Relaxed structures from a DFT study of As on Si's site in SiO2 (P3221)

They can include metastable forms and reference structures, such as a clean host or a free molecule. Learned potentials proposed many of the starting structures, and made any amorphous part.

A periodic cell (AsO96Si47, charge +1), relaxed in HSE06:
144
Lattice="-12.4556 4.3147 0 -2.4911 -12.9442 0 7.4733 4.3147 10.9336" pbc="T T T"
Si -3.688 -6.353 0.009
Si -1.19 -2.059 0
Si -11.143 -2.046 0.008
Si -8.663 2.252 0.02
O -4.711 -10.445 0.662
O -12.151 -6.069 0.66
O -7.235 -6.111 0.725
O -2.251 -6.119 0.692
O -9.723 -1.78 0.713
O -4.747 -1.794 0.697
O -12.217 2.527 0.7
O -7.236 2.521 0.712
O -9.72 -6.865 1.108
O -4.741 -6.826 1.13
O -12.216 -2.515 1.119
O -7.235 -2.53 1.111
O -2.256 -2.515 1.119
O -9.732 1.789 1.132
O -4.727 1.818 1.114
O -2.236 -11.216 1.188
Si -6.164 -6.572 1.842
Si -1.186 -6.569 1.818
Si -8.651 -2.253 1.823
Si -3.686 -2.26 1.817
Si -11.164 2.045 1.825
Si -6.157 2.059 1.822
Si -3.735 -10.882 1.853
Si -11.101 -6.595 1.857
O -1.662 -7.955 2.5
O -11.701 -7.93 2.492
O -6.637 -7.944 2.538
O -9.148 -3.617 2.524
O -4.167 -3.625 2.523
O 0.796 -3.631 2.522
O -6.631 0.693 2.526
O -1.69 0.695 2.541
O -3.545 -9.711 2.92
O -11.009 -5.417 2.934
O -1.07 -5.428 2.949
O -8.506 -1.103 2.944
O -3.559 -1.105 2.938
O 1.417 -1.111 2.943
O -6.033 3.217 2.936
O -6.037 -5.419 2.959
Si -7.585 -8.631 3.649
Si -2.595 -8.615 3.64
Si -10.07 -4.303 3.649
Si -5.096 -4.31 3.65
Si -0.129 -4.323 3.649
Si -7.571 0.004 3.644
Si -10.105 4.304 3.65
Si -2.629 -0.013 3.66
O -8.531 -7.523 4.336
O -3.528 -7.507 4.332
O -8.513 1.108 4.342
O -11.018 -3.215 4.355
O -6.033 -3.204 4.352
O -1.064 -3.222 4.36
O -3.556 1.101 4.356
O 1.422 1.097 4.353
O -1.673 -9.33 4.747
O -9.133 3.628 4.738
O -9.143 -5.008 4.76
O -4.161 -4.995 4.773
O 0.817 -5.011 4.759
O -6.643 -0.682 4.773
O -1.68 -0.699 4.763
O -4.173 3.619 4.776
Si -8.662 -6.376 5.462
Si -3.672 -6.364 5.462
Si 1.299 -6.371 5.47
Si -6.164 -2.051 5.468
Si -1.182 -2.059 5.469
Si -8.653 2.265 5.455
Si -3.684 2.254 5.478
Si 1.299 2.257 5.471
O -7.238 -6.115 6.168
O -2.256 -6.104 6.181
O -9.733 -1.789 6.183
O -4.744 -1.8 6.188
O 0.246 -1.787 6.158
O -7.232 2.53 6.168
O -2.258 2.514 6.176
O 2.729 2.516 6.162
O -4.744 -6.851 6.567
O 0.235 -6.838 6.586
O -7.233 -2.514 6.589
O -2.241 -2.507 6.604
O 2.737 -2.506 6.577
O -4.747 1.784 6.597
O 0.234 1.807 6.591
O -7.238 6.103 6.575
Si -6.168 -6.597 7.268
Si -1.187 -6.573 7.294
Si -8.664 -2.279 7.281
Si 1.309 -2.251 7.279
Si -3.664 -2.24 7.296
Si 3.793 2.047 7.28
Si -6.171 2.069 7.286
Si -1.19 2.064 7.298
O 3.314 -7.955 7.988
O -1.674 -7.935 7.999
O -4.141 -3.604 8.026
O 0.828 -3.622 7.974
O -6.675 0.697 7.991
O -1.668 0.697 8.006
O 3.306 0.681 7.979
O -4.167 4.998 7.99
O 3.942 -5.461 8.44
O -6.015 -5.432 8.389
O -1.048 -5.416 8.41
O -3.555 -1.093 8.426
O 1.433 -1.106 8.408
O -6.04 3.205 8.418
O -1.067 3.225 8.411
O 3.928 3.196 8.404
Si 2.372 -8.646 9.104
Si -5.061 -4.363 9.086
Si -0.098 -4.314 9.097
Si -7.647 0.034 9.073
Si -2.599 0.007 9.123
Si 2.369 0.006 9.103
Si -5.099 4.313 9.115
Si -0.123 4.324 9.115
O 1.436 -7.537 9.804
O -6.107 -3.238 9.752
O -1.032 -3.214 9.815
O 3.896 -3.212 9.825
O -3.543 1.1 9.835
O 1.435 1.115 9.801
O -6.036 5.417 9.816
O -1.06 5.444 9.807
O 0.852 -5.005 10.206
O -1.677 -0.702 10.242
O 3.304 -0.684 10.226
O -4.159 3.627 10.23
O 0.802 3.632 10.24
O 5.808 3.625 10.227
O -4.194 -4.99 10.276
O -6.662 -0.619 10.263
Si 1.308 -6.375 10.91
As -6.173 -2.06 10.932
Si -1.166 -2.062 10.93
Si 1.3 2.262 10.928

A periodic cell (AsO96Si47, charge -1), relaxed in HSE06:
144
Lattice="-12.4556 4.3147 0 -2.4911 -12.9442 0 7.4733 4.3147 10.9336" pbc="T T T"
Si -6.164 -10.746 0.044
As -13.456 -6.067 0.019
Si -6.197 -2.056 0.024
Si -8.606 -6.467 0.1
O -2.237 -6.212 0.521
O -7.109 -6.157 0.626
O -9.723 -1.785 0.706
O -4.762 -1.806 0.706
O -12.202 2.574 0.727
O -7.265 2.571 0.678
O -4.772 -10.529 0.791
O -11.989 -7.081 0.782
O -4.664 -6.877 1.12
O -12.219 -2.504 1.079
O -2.244 -2.464 1.072
O -4.803 1.73 1.097
O -9.723 1.763 1.07
O -2.134 -11.14 1.211
O -7.25 -2.525 1.153
O -9.434 -6.927 1.396
Si -1.214 -6.543 1.725
Si -3.585 -10.88 1.829
Si -6.093 -6.593 1.806
Si -8.685 -2.263 1.843
Si -3.654 -2.223 1.801
Si -11.103 2.12 1.816
Si -6.208 2.074 1.795
Si -10.967 -6.873 1.945
O -9.201 -3.616 2.537
O -4.106 -3.584 2.532
O -6.754 0.739 2.509
O -6.585 -7.93 2.559
O -1.682 -7.838 2.553
O 0.845 -3.531 2.562
O -1.56 0.719 2.617
O -11.087 -5.456 2.749
O -1.119 -5.28 2.73
O -3.547 -9.67 2.914
O -5.975 -5.399 2.889
O -3.501 -1.053 2.896
O -5.988 3.216 2.91
O -10.863 3.292 2.888
O -8.557 -1.107 2.957
O -8.701 4.898 3.043
Si -10.2 -4.39 3.549
Si -7.541 -8.647 3.644
Si -2.61 -8.591 3.639
Si -5.059 -4.293 3.62
Si -0.155 -4.293 3.564
Si -7.627 0.009 3.646
Si -2.555 0.012 3.655
Si -9.982 4.29 3.793
O -11.235 -3.353 4.229
O -6.014 -3.203 4.323
O -1.072 -3.23 4.349
O 1.481 1.124 4.343
O -8.472 -7.559 4.366
O -3.552 -7.517 4.39
O -8.575 1.072 4.396
O -3.531 1.073 4.375
O 0.717 -5.123 4.633
O -1.677 -9.308 4.748
O -9.286 -5.084 4.69
O -4.127 -4.982 4.741
O -6.627 -0.676 4.711
O -1.671 -0.72 4.79
O -4.15 3.575 4.777
O -9.36 3.509 5.054
Si 1.198 -6.49 5.328
Si -8.714 -6.39 5.438
Si -6.166 -2.04 5.437
Si -3.7 -6.345 5.485
Si -1.197 -2.091 5.483
Si -3.712 2.205 5.504
Si 1.29 2.27 5.456
Si -8.748 2.135 5.598
O -9.766 -2.011 5.886
O -2.293 -6.106 6.232
O -7.325 -6.034 6.172
O -4.754 -1.782 6.166
O 0.22 -1.843 6.206
O 2.688 2.544 6.209
O -7.323 2.407 6.285
O -2.321 2.436 6.283
O 0.2 -6.857 6.543
O -7.269 -2.484 6.519
O 0.202 1.784 6.547
O -7.286 6.049 6.542
O -4.821 -6.754 6.562
O -2.277 -2.562 6.579
O -4.817 1.731 6.578
O 2.657 -2.726 6.681
Si -8.739 -2.188 7.117
Si -1.2 -6.616 7.302
Si -6.239 -6.487 7.282
Si -3.697 -2.275 7.285
Si -1.185 1.995 7.336
Si 3.784 2.07 7.29
Si 1.261 -2.303 7.354
Si -6.201 1.992 7.366
O 3.667 -5.115 7.914
O -1.669 -8.007 7.968
O 3.301 -7.781 8.004
O -4.193 -3.631 7.976
O -4.191 5.064 7.966
O 0.703 -3.613 8.086
O -1.574 0.619 8.087
O 3.293 0.744 8.057
O -6.635 0.669 8.168
O 4.001 3.26 8.349
O -6.132 -5.334 8.391
O -3.52 -1.116 8.394
O 1.447 -1.09 8.403
O -6.022 3.227 8.392
O -1.04 3.161 8.441
O -1.04 -5.518 8.47
Si 4.552 -4.283 8.992
Si 2.424 -8.581 9.085
Si -5.177 -4.236 9.12
Si 2.337 0.031 9.141
Si -5.074 4.321 9.089
Si -0.112 4.289 9.115
Si -0.152 -4.388 9.198
Si -2.565 -0.077 9.162
O 3.693 -3.014 9.562
O -6.103 -3.085 9.732
O 1.433 -7.571 9.846
O -3.491 1.054 9.838
O 1.36 1.125 9.811
O -1.036 5.416 9.783
O -1.12 -3.341 9.942
O -5.985 5.404 9.853
O -4.235 -5.05 10.149
O 4.91 -5.232 10.182
O -4.104 3.595 10.155
O 5.875 3.634 10.154
O 0.845 -5.054 10.275
O -1.72 -0.827 10.317
O 3.236 -0.6 10.323
O 0.807 3.635 10.268
Si 3.749 -2.043 10.844
Si -3.655 2.246 10.908
Si 6.331 2.294 10.915
Si -1.205 6.587 10.884

A periodic cell (AsO96Si47, charge +1), relaxed in DD-r2SCAN (41.7% exact exchange):
144
Lattice="-12.2604 4.2471 0 -2.4521 -12.7414 0 7.3562 4.2471 10.7833" pbc="T T T"
As -13.423 -6.257 0.002
Si -3.618 -6.233 0.01
Si -10.96 -1.998 0.009
Si -1.158 -2.002 0.002
Si -8.515 2.238 0.017
O -4.6 -10.279 0.626
O -11.93 -5.983 0.633
O -2.172 -6.019 0.649
O -7.074 -6.012 0.673
O -9.527 -1.761 0.668
O -4.625 -1.763 0.651
O -11.98 2.494 0.658
O -7.079 2.486 0.665
O -9.524 -6.753 1.127
O -11.983 -2.488 1.141
O -7.074 -2.486 1.138
O -2.174 -2.475 1.142
O -4.613 1.779 1.135
O -2.166 -11.033 1.197
O -4.622 -6.727 1.15
O -9.534 1.759 1.15
Si -3.669 -10.739 1.829
Si -10.917 -6.514 1.838
Si -6.057 -6.493 1.813
Si -1.158 -6.492 1.796
Si -8.505 -2.243 1.802
Si -3.616 -2.249 1.793
Si -10.976 1.991 1.801
Si -6.053 2.001 1.798
O -1.666 -7.874 2.431
O -11.528 -7.849 2.431
O -4.124 -3.614 2.448
O -6.562 -7.863 2.462
O -9.022 -3.607 2.457
O 0.761 -3.615 2.45
O -6.56 0.637 2.453
O -1.686 0.635 2.469
O -3.518 -9.606 2.926
O -10.864 -5.37 2.934
O -1.076 -5.386 2.946
O -8.409 -1.127 2.944
O -3.531 -1.132 2.94
O 1.374 -1.133 2.942
O -5.965 3.121 2.936
O -5.968 -5.377 2.954
Si -7.496 -8.497 3.598
Si -2.586 -8.482 3.594
Si -0.153 -4.254 3.599
Si -9.939 -4.237 3.604
Si -5.043 -4.245 3.597
Si -7.486 0.002 3.595
Si -2.616 -0.015 3.613
Si -9.97 4.237 3.604
O -8.429 -7.367 4.236
O -3.504 -7.353 4.238
O -8.41 1.13 4.249
O -10.87 -3.122 4.258
O -5.964 -3.115 4.251
O -1.076 -3.13 4.26
O -3.527 1.125 4.258
O 1.376 1.123 4.254
O -1.67 -9.139 4.724
O -9.025 -4.89 4.74
O -4.119 -4.876 4.743
O 0.781 -4.888 4.734
O -6.564 -0.631 4.743
O -1.679 -0.646 4.741
O -9.015 3.612 4.721
O -4.13 3.607 4.747
Si -8.516 -6.258 5.388
Si -3.602 -6.241 5.388
Si 1.293 -6.246 5.397
Si -6.054 -1.998 5.39
Si -1.151 -2.005 5.395
Si -8.505 2.25 5.387
Si -3.611 2.245 5.401
Si 1.292 2.245 5.398
O -7.078 -6.028 6.043
O 0.29 -1.762 6.036
O -7.07 2.489 6.048
O -2.172 2.48 6.048
O 2.734 2.478 6.041
O -2.17 -6.008 6.053
O -9.53 -1.757 6.06
O -4.619 -1.768 6.058
O -4.619 -6.739 6.521
O 0.282 -6.731 6.536
O -7.069 -2.479 6.536
O 2.743 -2.471 6.533
O -4.621 1.759 6.545
O 0.278 1.773 6.539
O -7.078 5.998 6.526
O -2.158 -2.473 6.552
Si -6.059 -6.52 7.171
Si -1.155 -6.494 7.192
Si -8.512 -2.264 7.18
Si -3.595 -2.232 7.193
Si 1.3 -2.24 7.182
Si -6.057 2.014 7.188
Si -1.159 2.008 7.195
Si 3.746 1.99 7.183
O -1.673 -7.853 7.848
O 3.242 -7.869 7.842
O 0.791 -3.609 7.831
O -6.582 0.644 7.849
O 3.227 0.63 7.837
O -4.118 4.872 7.847
O -4.107 -3.595 7.867
O -1.672 0.643 7.852
O -5.959 -5.388 8.313
O -1.061 -5.372 8.332
O -3.528 -1.123 8.348
O 1.379 -1.128 8.331
O -5.972 3.117 8.341
O -1.075 3.13 8.333
O 3.843 3.107 8.326
O 3.859 -5.41 8.355
Si -7.547 0.031 8.948
Si 2.31 -8.508 8.979
Si -5.012 -4.298 8.96
Si -0.128 -4.247 8.974
Si -2.589 0.005 8.993
Si 2.3 0.004 8.982
Si -5.044 4.244 8.993
Si -0.148 4.253 8.988
O 1.389 -7.377 9.632
O -6.021 -3.148 9.594
O -1.048 -3.124 9.642
O 1.382 1.134 9.635
O -5.963 5.375 9.645
O -1.068 5.393 9.637
O 3.816 -3.123 9.655
O -3.519 1.119 9.659
O 0.809 -4.885 10.108
O -1.673 -0.647 10.134
O 3.227 -0.634 10.124
O -4.12 3.608 10.133
O 0.771 3.616 10.133
O 5.696 3.613 10.124
O -4.147 -4.875 10.162
O -6.582 -0.584 10.152
Si 1.296 -6.254 10.763
Si -1.138 -2.005 10.778
Si 1.292 2.25 10.78

A periodic cell (AsO96Si47, charge -1), relaxed in DD-r2SCAN (41.7% exact exchange):
144
Lattice="-12.2604 4.2471 0 -2.4521 -12.7414 0 7.3562 4.2471 10.7833" pbc="T T T"
Si -6.046 -10.546 0.046
As -13.203 -5.913 0.013
Si -6.063 -1.994 0.026
Si -8.457 -6.331 0.098
O -2.149 -6.11 0.482
O -6.957 -6.051 0.595
O -7.089 2.546 0.626
O -11.752 -6.939 0.719
O -4.619 -1.764 0.664
O -9.506 -1.745 0.652
O -11.944 2.532 0.659
O -4.646 -10.36 0.754
O -4.543 -6.758 1.136
O -11.969 -2.442 1.101
O -2.139 -2.433 1.101
O -4.674 1.691 1.114
O -9.503 1.752 1.104
O -2.03 -10.918 1.212
O -7.073 -2.475 1.172
O -9.245 -6.819 1.395
Si -1.172 -6.459 1.702
Si -3.49 -10.72 1.801
Si -5.98 -6.502 1.785
Si -8.522 -2.241 1.812
Si -3.561 -2.206 1.782
Si -6.089 2.025 1.766
Si -10.91 2.064 1.786
Si -10.775 -6.79 1.912
O -6.669 0.694 2.43
O -6.488 -7.839 2.496
O -1.662 -7.762 2.479
O -9.068 -3.593 2.455
O -4.051 -3.562 2.464
O 0.815 -3.527 2.468
O -1.509 0.661 2.534
O -1.13 -5.239 2.742
O -10.923 -5.418 2.758
O -3.498 -9.56 2.924
O -5.898 -5.34 2.888
O -8.442 -1.121 2.948
O -3.438 -1.07 2.899
O 1.518 -1.054 2.9
O -5.904 3.13 2.905
O -8.584 4.747 2.941
Si -10.053 -4.314 3.497
Si -0.172 -4.22 3.514
Si -7.44 -8.504 3.599
Si -2.578 -8.451 3.595
Si -4.996 -4.214 3.575
Si -7.532 0.021 3.591
Si -2.505 0.024 3.601
Si -9.853 4.218 3.742
O -11.074 -3.253 4.131
O -5.934 -3.098 4.229
O -1.066 -3.117 4.242
O 1.454 1.154 4.241
O -8.366 -7.395 4.268
O -3.505 -7.351 4.299
O -8.468 1.11 4.293
O -3.466 1.119 4.256
O 0.693 -4.99 4.615
O -1.653 -9.112 4.727
O -9.149 -4.95 4.662
O -4.077 -4.851 4.718
O -6.545 -0.607 4.684
O -1.643 -0.648 4.774
O -4.103 3.57 4.758
O -9.231 3.503 5.027
Si 1.203 -6.361 5.253
Si -8.546 -6.252 5.362
Si -3.611 -6.21 5.416
Si -6.049 -1.968 5.362
Si -1.15 -2.025 5.41
Si -3.622 2.199 5.423
Si 1.305 2.263 5.381
Si -8.586 2.137 5.517
O -9.556 -1.974 5.757
O -7.131 -5.926 6.029
O -4.624 -1.732 6.043
O -2.184 -5.995 6.104
O 0.28 -1.82 6.087
O -7.143 2.385 6.141
O 2.721 2.507 6.079
O -2.219 2.407 6.156
O 0.265 -6.75 6.492
O -4.672 -6.629 6.532
O -2.187 -2.515 6.521
O -7.102 -2.426 6.47
O -4.679 1.689 6.514
O 0.271 1.755 6.496
O -7.092 5.981 6.507
O 2.685 -2.676 6.63
Si -8.588 -2.185 7.013
Si -1.148 -6.525 7.203
Si -6.113 -6.384 7.181
Si -3.618 -2.246 7.183
Si -1.132 1.944 7.233
Si 3.756 2.019 7.196
Si 1.272 -2.288 7.257
Si -6.077 1.942 7.251
O -1.653 -7.91 7.824
O 3.24 -7.733 7.832
O -4.149 -3.598 7.825
O -4.133 4.967 7.818
O 3.561 -5.096 7.865
O 0.695 -3.601 7.94
O -1.552 0.571 7.941
O 3.239 0.685 7.903
O -6.563 0.623 8.002
O -6.071 -5.256 8.306
O -3.478 -1.126 8.316
O 1.405 -1.105 8.328
O -5.927 3.141 8.302
O 3.905 3.166 8.296
O -1.032 -5.463 8.393
O -1.026 3.074 8.362
Si 4.457 -4.219 8.871
Si 2.364 -8.443 8.96
Si -5.114 -4.151 8.995
Si -2.539 -0.062 9.039
Si 2.294 0.031 9.014
Si -0.115 4.223 8.991
Si -5.01 4.269 8.956
Si -0.164 -4.309 9.077
O 3.623 -2.943 9.418
O -5.997 -2.971 9.582
O 1.344 1.149 9.65
O -1.033 5.356 9.624
O 1.403 -7.379 9.654
O -3.447 1.101 9.653
O -5.922 5.372 9.661
O -1.118 -3.227 9.759
O -4.182 -4.943 10.026
O 4.848 -5.104 10.083
O -4.052 3.605 10.055
O 5.757 3.633 10.068
O 0.808 -4.917 10.192
O -1.707 -0.753 10.222
O 3.19 -0.56 10.204
O 0.803 3.623 10.155
Si 3.715 -1.992 10.698
Si -1.16 6.506 10.731
Si -3.572 2.253 10.754
Si 6.253 2.285 10.76

A periodic cell (AsO96Si47, charge +1), relaxed in r2SCAN:
144
Lattice="-12.2978 4.2601 0 -2.4596 -12.7802 0 7.3787 4.2601 10.8319" pbc="T T T"
As -13.457 -6.267 0.001
Si -3.622 -6.241 0.01
Si -10.987 -1.992 0.008
Si -1.157 -2 0.002
Si -8.534 2.257 0.019
O -4.582 -10.3 0.605
O -11.925 -5.987 0.603
O -2.149 -6.029 0.629
O -9.527 -1.753 0.644
O -4.612 -1.758 0.631
O -11.99 2.507 0.637
O -7.072 2.507 0.646
O -7.067 -6.019 0.653
O -2.139 -11.089 1.24
O -9.523 -6.786 1.159
O -4.607 -6.757 1.179
O -11.989 -2.503 1.172
O -7.068 -2.507 1.164
O -2.154 -2.495 1.172
O -9.535 1.757 1.181
O -4.597 1.778 1.162
Si -3.674 -10.782 1.838
Si -10.944 -6.546 1.848
Si -6.069 -6.524 1.822
Si -1.153 -6.522 1.805
Si -8.524 -2.26 1.807
Si -3.622 -2.267 1.802
Si -11.004 1.987 1.81
Si -6.063 1.998 1.806
O -11.572 -7.901 2.419
O -1.673 -7.926 2.422
O -4.142 -3.654 2.438
O 0.761 -3.655 2.44
O -9.057 -3.646 2.442
O -6.581 0.61 2.439
O -6.586 -7.916 2.45
O -1.698 0.609 2.457
O -3.552 -9.652 2.963
O -10.923 -5.403 2.97
O -6.009 -5.412 2.991
O -1.102 -5.419 2.983
O -3.566 -1.154 2.976
O 1.351 -1.154 2.977
O -8.455 -1.149 2.978
O -6.005 3.112 2.974
Si -7.53 -8.522 3.614
Si -2.604 -8.507 3.611
Si -5.071 -4.258 3.614
Si -0.166 -4.267 3.617
Si -9.982 -4.248 3.618
Si -7.519 0.002 3.609
Si -2.638 -0.014 3.629
Si -10.016 4.25 3.621
O -8.477 -7.371 4.232
O -3.536 -7.355 4.234
O -6.006 -3.107 4.248
O -8.458 1.151 4.242
O -10.927 -3.111 4.253
O -1.101 -3.12 4.257
O -3.561 1.149 4.252
O 1.354 1.144 4.253
O -1.68 -9.137 4.772
O -9.058 -4.875 4.781
O -4.137 -4.862 4.789
O 0.778 -4.873 4.78
O -6.588 -0.604 4.786
O -1.69 -0.618 4.785
O -4.147 3.649 4.793
O -9.048 3.651 4.763
Si -8.536 -6.265 5.411
Si 1.302 -6.255 5.422
Si -3.606 -6.25 5.413
Si -6.067 -1.993 5.414
Si -1.149 -1.999 5.419
Si -8.526 2.266 5.409
Si -3.617 2.263 5.425
Si 1.301 2.262 5.424
O -7.072 -6.033 6.046
O 0.318 -1.752 6.041
O 2.769 2.495 6.046
O -2.15 -6.014 6.059
O -9.533 -1.753 6.066
O -4.606 -1.763 6.063
O -7.066 2.506 6.052
O -2.152 2.497 6.053
O -4.607 -6.774 6.573
O 0.308 -6.764 6.588
O -7.063 -2.496 6.588
O -2.136 -2.49 6.604
O 2.777 -2.492 6.582
O -4.609 1.753 6.597
O 0.306 1.768 6.595
O -7.072 6.008 6.577
Si -6.072 -6.552 7.201
Si -1.153 -6.524 7.226
Si -8.532 -2.283 7.212
Si 1.31 -2.257 7.213
Si -3.6 -2.249 7.225
Si -6.071 2.009 7.22
Si -1.158 2.003 7.23
Si 3.764 1.986 7.215
O 0.786 -3.648 7.841
O 3.235 0.602 7.849
O -1.685 -7.907 7.861
O -9.049 -3.665 7.854
O -4.121 -3.638 7.877
O -6.607 0.615 7.86
O -1.682 0.615 7.867
O -4.14 4.857 7.856
O -5.998 -5.426 8.373
O -1.085 -5.409 8.395
O 3.847 -5.447 8.417
O 1.365 -1.152 8.391
O -3.562 -1.146 8.409
O -6.015 3.106 8.401
O -1.105 3.122 8.395
O 3.831 3.098 8.387
Si 2.305 -8.535 9.02
Si -5.038 -4.314 8.999
Si -0.14 -4.26 9.015
Si -7.585 0.03 8.985
Si -2.611 0.004 9.036
Si 2.299 0.004 9.021
Si -5.075 4.256 9.032
Si -0.161 4.266 9.03
O -6.076 -3.142 9.598
O 1.373 -7.379 9.651
O -1.075 -3.116 9.664
O 3.804 -3.114 9.674
O -3.554 1.141 9.68
O 1.366 1.155 9.654
O -6.008 5.408 9.664
O -1.093 5.429 9.66
O -4.167 -4.86 10.232
O 0.812 -4.868 10.175
O -1.685 -0.621 10.205
O 3.235 -0.606 10.193
O -6.607 -0.543 10.227
O -4.138 3.649 10.2
O 0.768 3.654 10.201
O 5.707 3.651 10.194
Si 1.309 -6.26 10.81
Si -1.135 -2.001 10.828
Si 1.303 2.266 10.828

A periodic cell (AsO96Si47, charge -1), relaxed in r2SCAN:
144
Lattice="-12.2978 4.2601 0 -2.4596 -12.7802 0 7.3787 4.2601 10.8319" pbc="T T T"
Si -6.058 -10.571 0.05
Si -6.08 -1.981 0.026
Si -8.461 -6.334 0.1
O -2.136 -6.113 0.46
O -11.649 -6.802 0.555
O -6.937 -6.058 0.576
O -9.512 -1.736 0.646
O -4.613 -1.747 0.648
O -11.961 2.531 0.638
O -7.107 2.558 0.618
O -4.638 -10.416 0.752
O -2.129 -2.464 1.125
O -11.989 -2.45 1.136
O -4.676 1.694 1.136
O -1.987 -10.959 1.249
O -4.526 -6.796 1.163
O -7.071 -2.502 1.194
O -9.518 1.721 1.154
O -9.215 -6.835 1.435
Si -1.183 -6.493 1.712
Si -3.478 -10.778 1.818
Si -5.988 -6.539 1.798
Si -8.541 -2.266 1.823
Si -3.574 -2.222 1.791
Si -10.96 2.029 1.802
Si -6.113 2.019 1.777
Si -10.79 -6.792 1.863
O -9.102 -3.641 2.442
O 0.785 -3.603 2.446
O -6.69 0.659 2.42
O -6.511 -7.898 2.49
O -1.676 -7.834 2.451
O -4.08 -3.598 2.455
O -1.486 0.613 2.537
O -10.972 -5.474 2.815
O -1.187 -5.294 2.8
O -8.696 4.709 2.789
O -5.935 -5.385 2.933
O -3.469 -1.09 2.934
O -5.957 3.119 2.947
O -3.529 -9.623 2.969
O -8.479 -1.156 2.992
O 1.454 -1.115 2.958
Si -10.091 -4.336 3.521
Si -0.206 -4.25 3.541
Si -7.483 -8.532 3.617
Si -2.592 -8.489 3.61
Si -5.024 -4.233 3.599
Si -7.559 0.012 3.612
Si -2.517 0.021 3.62
Si -9.91 4.221 3.717
O -11.13 -3.254 4.131
O -5.978 -3.102 4.241
O -1.1 -3.109 4.244
O -3.489 1.151 4.238
O 1.439 1.161 4.232
O -8.429 -7.405 4.265
O -3.525 -7.362 4.299
O -8.512 1.122 4.292
O 0.678 -4.987 4.672
O -9.17 -4.932 4.716
O -6.556 -0.586 4.732
O -1.647 -9.121 4.764
O -4.084 -4.841 4.763
O -1.672 -0.626 4.839
O -4.133 3.608 4.811
O -9.203 3.565 5.012
Si 1.212 -6.38 5.28
Si -8.557 -6.261 5.39
Si -3.602 -6.222 5.441
Si -6.06 -1.971 5.399
Si -1.154 -2.026 5.443
Si -3.623 2.215 5.444
Si 1.325 2.269 5.4
Si -8.587 2.173 5.518
O -9.559 -1.978 5.753
O -7.106 -5.945 6.021
O -2.149 -6.001 6.107
O 0.306 -1.81 6.088
O -4.609 -1.749 6.066
O -7.118 2.405 6.128
O 2.769 2.507 6.076
O -2.191 2.432 6.151
O -7.104 -2.436 6.534
O 0.306 1.75 6.547
O 0.303 -6.795 6.553
O -4.643 -6.661 6.592
O -2.161 -2.546 6.59
O -4.654 1.667 6.566
O -7.069 5.996 6.573
O 2.726 -2.641 6.663
Si -8.616 -2.198 7.047
Si -1.136 -6.551 7.241
Si -6.113 -6.413 7.213
Si -3.616 -2.271 7.235
Si 3.782 2.01 7.231
Si 1.286 -2.285 7.285
Si -6.082 1.933 7.277
Si -1.125 1.947 7.262
O -4.139 4.956 7.834
O -1.664 -7.948 7.852
O 3.243 -7.786 7.851
O 3.525 -5.115 7.91
O -4.148 -3.641 7.879
O 0.715 -3.629 7.95
O 3.259 0.649 7.918
O -6.596 0.6 8.018
O -1.562 0.556 7.956
O -6.111 -5.282 8.357
O -3.506 -1.14 8.382
O 1.374 -1.105 8.387
O -5.956 3.131 8.354
O -1.051 3.075 8.418
O 3.886 3.155 8.359
O -1.038 -5.486 8.451
Si 4.432 -4.21 8.906
Si 2.353 -8.471 9.003
Si -0.137 4.247 9.038
Si -5.034 4.282 8.993
Si -0.154 -4.313 9.117
Si -5.155 -4.157 9.053
Si -2.55 -0.057 9.087
Si 2.289 0.04 9.058
O 3.603 -2.898 9.424
O -6.071 -2.955 9.592
O -1.078 5.397 9.646
O 1.378 -7.384 9.676
O -3.478 1.118 9.69
O 1.333 1.193 9.66
O -5.972 5.402 9.672
O -1.125 -3.214 9.784
O -4.253 -4.936 10.144
O -4.068 3.648 10.126
O 5.763 3.667 10.141
O 4.791 -5.064 10.17
O 0.784 3.674 10.236
O 0.83 -4.9 10.258
O -1.69 -0.717 10.289
O 3.181 -0.524 10.286
Si 3.725 -1.979 10.746
As -5.88 -1.61 10.811
Si -3.58 2.274 10.812
Si 6.269 2.292 10.806
Si -1.183 6.527 10.8
